Relaxed point defects in Ti3SiN2 (P63/mmc)

Each is one defect in a periodic cell, named by the atoms that it adds and removes. Nearby atoms may have rearranged, and its site needn't be the most stable one. Unless it was free, the lattice is the bulk crystal's, which may come from another functional.

One interstitial N atom (N37Si18Ti54), relaxed in r2SCAN with the lattice free:
109
Lattice="4.4651 7.7338 0 4.4651 -7.7338 0 0 0 -17.7389" pbc="T T T"
Ti 5.953 -5.154 -17.727
Ti 4.471 -2.575 -17.736
Ti 7.436 -2.575 -17.736
Ti 2.978 -0.002 -17.727
Ti 5.953 -0.007 -17.736
Ti 8.928 -0.002 -17.727
N 4.462 -4.298 -16.516
N 2.974 -1.722 -16.516
N 5.953 -1.719 -16.511
N 1.488 0.859 -16.508
N 4.466 0.862 -16.516
N 7.441 0.862 -16.516
N 2.98 3.436 -16.516
N 5.953 3.436 -16.514
N 4.467 6.012 -16.516
Ti 4.465 -6.016 -15.314
Ti 2.978 -3.437 -15.316
Ti 5.953 -3.436 -15.314
Ti 1.488 -0.86 -15.314
Ti 4.467 -0.861 -15.314
Ti 7.44 -0.861 -15.314
Ti 2.977 1.718 -15.314
Ti 5.953 1.717 -15.316
Ti 4.464 4.296 -15.316
Si 5.953 -5.152 -13.31
Si 4.466 -2.578 -13.31
Si 2.98 -0.003 -13.31
Si 5.953 -0.002 -13.31
Si 8.927 -0.003 -13.31
Si 4.473 2.582 -13.31
Si 7.434 2.582 -13.31
Si 5.953 5.146 -13.31
Si 2.976 5.156 -13.31
Ti 4.465 -6.016 -11.306
Ti 2.978 -3.437 -11.304
Ti 5.953 -3.436 -11.305
Ti 1.488 -0.86 -11.306
Ti 4.467 -0.861 -11.305
Ti 7.44 -0.861 -11.305
Ti 2.977 1.718 -11.306
Ti 5.953 1.717 -11.304
Ti 4.464 4.296 -11.304
N 4.462 -4.298 -10.104
N 2.974 -1.722 -10.104
N 5.953 -1.719 -10.108
N 1.488 0.859 -10.111
N 4.466 0.862 -10.104
N 7.441 0.862 -10.104
N 2.98 3.436 -10.104
N 5.953 3.436 -10.106
N 4.467 6.012 -10.104
Ti 5.953 -5.154 -8.892
Ti 4.471 -2.575 -8.884
Ti 7.436 -2.575 -8.884
Ti 2.978 -0.002 -8.892
Ti 5.953 -0.007 -8.884
Ti 8.928 -0.002 -8.892
Ti 4.47 2.58 -8.861
Ti 7.436 2.58 -8.861
Ti 5.953 5.149 -8.861
N 4.471 -6.019 -7.664
N 2.971 -3.441 -7.654
N 5.953 -3.436 -7.66
N 1.488 -0.853 -7.664
N 4.467 -0.861 -7.66
N 7.44 -0.861 -7.66
N 2.971 1.715 -7.664
N 5.953 1.725 -7.654
N 4.471 4.292 -7.654
Ti 4.464 -4.286 -6.47
Ti 2.985 -1.726 -6.47
Ti 1.488 0.859 -6.474
Ti 4.475 0.854 -6.47
Ti 7.432 0.854 -6.47
Ti 2.978 3.447 -6.47
Ti 4.456 6.008 -6.47
Ti 5.953 -1.719 -6.433
Ti 5.953 3.436 -6.411
Si 3.054 -5.201 -4.44
Si 5.953 -5.045 -4.44
Si 4.435 -2.596 -4.44
Si 1.488 -2.49 -4.44
Si 3.073 -0.056 -4.44
Si 8.834 -0.056 -4.44
Si 5.953 0.034 -4.44
N 1.488 0.859 -4.44
Si 4.388 2.533 -4.44
Si 3.007 5.138 -4.44
Ti 5.953 3.436 -2.47
Ti 4.464 -4.286 -2.411
Ti 2.985 -1.726 -2.411
Ti 5.953 -1.719 -2.448
Ti 1.488 0.859 -2.407
Ti 4.475 0.854 -2.411
Ti 7.432 0.854 -2.411
Ti 2.978 3.447 -2.411
Ti 4.456 6.008 -2.411
N 4.471 -6.019 -1.217
N 2.971 -3.441 -1.227
N 5.953 -3.436 -1.221
N 1.488 -0.853 -1.217
N 4.467 -0.861 -1.221
N 7.44 -0.861 -1.221
N 2.971 1.715 -1.217
N 5.953 1.725 -1.227
N 4.471 4.292 -1.227
Ti 4.47 2.58 -0.019
Ti 7.436 2.58 -0.019
Ti 5.953 5.149 -0.019
